Relaxed crystal structures

SiNF (P213), relaxed in r2SCAN:
{"group": "P2_13", "cell": {"a": 4.913}, "sites": [["Si", "4a", 0.1532, 0.1532, 0.1532], ["N", "4a", 0.6378, 0.6378, 0.6378], ["F", "4a", 0.3406, 0.3406, 0.3406]]}

SiNH (P213), relaxed in r2SCAN:
{"group": "P2_13", "cell": {"a": 4.805}, "sites": [["Si", "4a", 0.1738, 0.1738, 0.1738], ["N", "4a", 0.6331, 0.6331, 0.6331], ["H", "4a", 0.349, 0.349, 0.349]]}

KSi2O3F3 (F-43m), relaxed in r2SCAN:
{"group": "F-43m", "cell": {"a": 9.275}, "sites": [["K", "4b", 0.5, 0.5, 0.5], ["K", "4d", 0.75, 0.75, 0.75], ["Si", "16e", 0.113, 0.113, 0.113], ["O", "24f", 0.1975, 0, 0], ["F", "24g", 0.0664, 0.25, 0.25]]}

SiO2 (I213), relaxed in r2SCAN:
{"group": "I2_13", "cell": {"a": 8.748}, "sites": [["Si", "12b", 0.2086, 0, 0.25], ["O", "24c", 0.1282, 0.3162, 0.0882]]}
